Relaxed crystal structures

ThZr3Se6 (C2/m), relaxed in r2SCAN+rVV10:
{"group": "C2/m", "cell": {"a": 6.547, "b": 11.349, "c": 7.123, "beta": 107.87}, "sites": [["Th", "2a", 0, 0, 0], ["Zr", "2d", 0, 0.5, 0.5], ["Zr", "4h", 0, 0.1722, 0.5], ["Se", "4i", 0.2551, 0, 0.7363], ["Se", "8j", 0.2421, 0.327, 0.7446]]}

NaZrSe2 (R-3m), relaxed in r2SCAN+rVV10:
{"group": "R-3m", "cell": {"a": 3.811, "c": 21.183}, "sites": [["Na", "3a", 0, 0, 0], ["Zr", "3b", 0, 0, 0.5], ["Se", "6c", 0, 0, 0.2433]]}

RbZrSe2 (R-3m), relaxed in r2SCAN+rVV10:
{"group": "R-3m", "cell": {"a": 3.9, "c": 24.044}, "sites": [["Rb", "3a", 0, 0, 0], ["Zr", "3b", 0, 0, 0.5], ["Se", "6c", 0, 0, 0.2321]]}

CsZr2Se4 (P21/m), relaxed in r2SCAN+rVV10:
{"group": "P2_1/m", "cell": {"a": 6.568, "b": 7.57, "c": 9.056, "beta": 103.7}, "sites": [["Cs", "2e", 0.6891, 0.25, 0.5056], ["Zr", "2a", 0, 0, 0], ["Zr", "2e", 0.5023, 0.25, -0.0017], ["Se", "4f", 0.3929, 0.0022, 0.1825], ["Se", "2e", 0.8956, 0.25, 0.1814], ["Se", "2e", 0.1124, 0.25, 0.8186]]}

KZrSe2 (P63/mmc), relaxed in r2SCAN+rVV10:
{"group": "P6_3/mmc", "cell": {"a": 3.837, "c": 31.356}, "sites": [["Zr", "2a", 0, 0, 0], ["Zr", "2c", "1/3", "2/3", 0.25], ["K", "4f", "2/3", "1/3", 0.1244], ["Se", "4f", "1/3", "2/3", 0.051], ["Se", "4e", 0, 0, 0.1971]]}

Cs2Zr3Se6 (Cm), relaxed in r2SCAN+rVV10:
{"group": "Cm", "cell": {"a": 6.622, "b": 11.467, "c": 8.936, "beta": 104.32}, "sites": [["Cs", "4b", 0.168, 0.3334, 0.504], ["Zr", "2a", -0.0016, 0, -0.0017], ["Zr", "4b", 0, 0.3329, -0.0018], ["Se", "2a", 0.3926, 0, 0.1826], ["Se", "4b", 0.3953, 0.3341, 0.183], ["Se", "2a", 0.6008, 0, 0.8142], ["Se", "4b", 0.6067, 0.3351, 0.8143]]}

Cs3Zr4Se8 (R3m), relaxed in r2SCAN+rVV10:
{"group": "R3m", "cell": {"a": 7.681, "c": 25.812}, "sites": [["Cs", "9b", 0.5001, 0.4999, 0.1686], ["Zr", "3a", 0, 0, -0.0011], ["Zr", "9b", 0.5004, 0.4996, 0], ["Se", "3a", 0, 0, 0.3951], ["Se", "9b", 0.8346, 0.1654, 0.0615], ["Se", "3a", 0, 0, 0.6051], ["Se", "9b", 0.1686, 0.8314, 0.9382]]}

BaZr2Se4 (P21/m), relaxed in r2SCAN+rVV10:
{"group": "P2_1/m", "cell": {"a": 6.566, "b": 7.601, "c": 8.126, "beta": 104.86}, "sites": [["Ba", "2e", 0.69, 0.25, 0.5123], ["Zr", "2a", 0, 0, 0], ["Zr", "2e", 0.5038, 0.25, -0.0028], ["Se", "4f", 0.4021, 0.0052, 0.2088], ["Se", "2e", 0.9069, 0.25, 0.2043], ["Se", "2e", 0.1113, 0.25, 0.7949]]}

Rb3Zr4Se8 (R3m), relaxed in r2SCAN+rVV10:
{"group": "R3m", "cell": {"a": 7.654, "c": 24.712}, "sites": [["Rb", "9b", 0.5001, 0.4999, 0.1686], ["Zr", "3a", 0, 0, -0.0006], ["Zr", "9b", 0.5004, 0.4996, -0.0001], ["Se", "3a", 0, 0, 0.3982], ["Se", "9b", 0.8343, 0.1657, 0.0646], ["Se", "3a", 0, 0, 0.6017], ["Se", "9b", 0.1683, 0.8317, 0.9353]]}

Rb2Zr3Se5 (P-3m1), relaxed in r2SCAN+rVV10:
{"group": "P-3m1", "cell": {"a": 3.926, "c": 19.027}, "sites": [["Zr", "1a", 0, 0, 0], ["Se", "2d", "1/3", "2/3", 0.0822], ["Rb", "2d", "2/3", "1/3", 0.2092], ["Se", "2d", "1/3", "2/3", 0.3408], ["Zr", "2d", "2/3", "1/3", 0.4261], ["Se", "1b", 0, 0, 0.5]]}

Cs3Zr4Se8 (R3m), relaxed in PBEsol:
{"group": "R3m", "cell": {"a": 7.588, "c": 25.65}, "sites": [["Cs", "9b", 0.5003, 0.4997, 0.1686], ["Zr", "3a", 0, 0, -0.0015], ["Zr", "9b", 0.5005, 0.4995, -0.0003], ["Se", "3a", 0, 0, 0.3955], ["Se", "9b", 0.8346, 0.1654, 0.0617], ["Se", "3a", 0, 0, 0.604], ["Se", "9b", 0.1687, 0.8313, 0.9373]]}

Cs3Zr4Se8 (R-3m), relaxed in r2SCAN+rVV10:
{"group": "R-3m", "cell": {"a": 7.698, "c": 25.615}, "sites": [["Cs", "9d", 0.5, 0, 0.5], ["Zr", "3a", 0, 0, 0], ["Zr", "9e", 0.5, 0, 0], ["Se", "6c", 0, 0, 0.2715], ["Se", "18h", 0.1653, 0.8347, 0.6048]]}

Cs3Zr4Se8 (Pm), relaxed in r2SCAN+rVV10:
{"group": "Pm", "cell": {"a": 13.13, "b": 3.868, "c": 8.906, "beta": 103.5}, "sites": [["Cs", "1a", 0.069, 0, 0.505], ["Cs", "1a", 0.4048, 0, 0.4841], ["Cs", "1b", 0.6958, 0.5, 0.4855], ["Zr", "1a", -0.0048, 0, -0.0001], ["Zr", "1b", 0.2559, 0.5, -0.0018], ["Zr", "1a", 0.5025, 0, -0.0096], ["Zr", "1b", 0.743, 0.5, -0.0128], ["Se", "1a", 0.194, 0, 0.1786], ["Se", "1b", 0.4516, 0.5, 0.1804], ["Se", "1a", 0.6986, 0, 0.173], ["Se", "1b", 0.9408, 0.5, 0.1808], ["Se", "1a", 0.8048, 0, 0.808], ["Se", "1b", 0.0532, 0.5, 0.8219], ["Se", "1a", 0.3016, 0, 0.8105], ["Se", "1b", 0.5502, 0.5, 0.7979]]}
